Relaxed structures: AlP/Al0.375Ga0.625As0.6875Sb0.3125 on GaAs(001)

Each layer is strained to the substrate's lattice, and an alloy is one quasirandom cell.

A superlattice of the two layers (Al33As15Ga15P24Sb9), relaxed in r2SCAN:
96
Lattice="7.9917 0 0 0 7.9917 0 0 0 33.6405" pbc="T T T"
Al 7.967 4.008 0.614
Al 7.988 7.974 0.648
Al 4.02 4.078 0.718
Al 3.999 7.921 0.75
P 1.973 4.011 1.96
P 6.02 4.013 2.006
P 1.972 7.975 2.001
P 6.02 7.976 2.012
Al 1.991 2.006 3.282
Al 6.002 2 3.3
Al 1.974 5.985 3.313
Al 6.017 5.993 3.332
P 0.004 2.002 4.613
P 3.992 2.001 4.594
P 0.004 5.992 4.649
P 3.991 5.991 4.604
Al 0.003 0.009 5.933
Al 3.993 0.003 5.914
Al 0.001 3.99 5.937
Al 3.995 3.995 5.917
P 2.002 0.004 7.235
P 5.989 0.004 7.234
P 2.002 3.995 7.234
P 5.989 3.995 7.234
Al 1.999 2.001 8.544
Al 5.991 2.002 8.547
Al 1.999 5.995 8.541
Al 5.992 5.993 8.544
P 0.002 2.004 9.854
P 3.992 2.004 9.851
P 0.003 5.992 9.853
P 3.993 5.993 9.854
Al 0.001 0.002 11.159
Al 3.994 0.007 11.153
Al 0.007 3.998 11.175
Al 3.987 3.995 11.167
P 2.002 0.007 12.465
P 5.989 0.007 12.456
P 2.003 3.995 12.505
P 5.987 3.994 12.464
Al 1.999 1.98 13.807
Al 5.993 1.999 13.773
Al 2.011 6.017 13.788
Al 5.977 5.998 13.753
P 7.972 6.022 15.039
P 4.014 1.977 15.103
P 7.974 1.988 15.094
P 4.012 6.017 15.101
Ga 7.988 4.039 16.336
Ga 4.002 3.995 16.38
Al 7.899 7.97 16.41
Ga 4.072 0.002 16.479
Sb 1.977 4.011 17.972
Sb 6.018 3.998 17.973
Sb 1.969 7.977 17.987
As 6.023 7.959 17.971
Al 6.1 1.881 19.468
Ga 6.003 6.061 19.534
Al 1.866 2 19.584
Ga 1.993 5.992 19.627
Sb 4.013 1.994 21.014
As 4.018 6.02 20.989
As 7.972 6.005 21.024
As 7.947 1.982 21.064
Al 7.974 4.011 22.458
Ga 4.012 4.11 22.492
Al 3.999 7.886 22.527
Al 7.989 7.974 22.478
As 2.002 4.03 23.893
As 5.992 4.033 23.899
As 1.998 7.954 23.896
As 5.996 7.955 23.902
Ga 2.085 1.986 25.271
Ga 5.927 2.002 25.257
Ga 1.999 6.004 25.366
Ga 5.994 5.991 25.353
As 4.018 1.975 26.762
Sb 7.99 1.989 26.8
As 4.009 6.008 26.781
As 7.979 6.027 26.752
Ga 4.001 3.988 28.157
Ga 0.008 4.135 28.222
Ga 4.068 7.987 28.248
Al 7.889 7.861 28.319
Sb 2.012 4.03 29.809
Sb 5.992 4.013 29.798
As 5.979 7.932 29.807
Sb 2.001 7.952 29.818
Al 6.098 1.877 31.273
Al 1.871 1.995 31.393
Ga 5.968 6.055 31.394
Ga 2.041 5.992 31.491
Sb 4.019 1.989 32.826
As 7.976 6.007 32.831
As 7.947 1.976 32.863
As 4.028 6.015 32.898
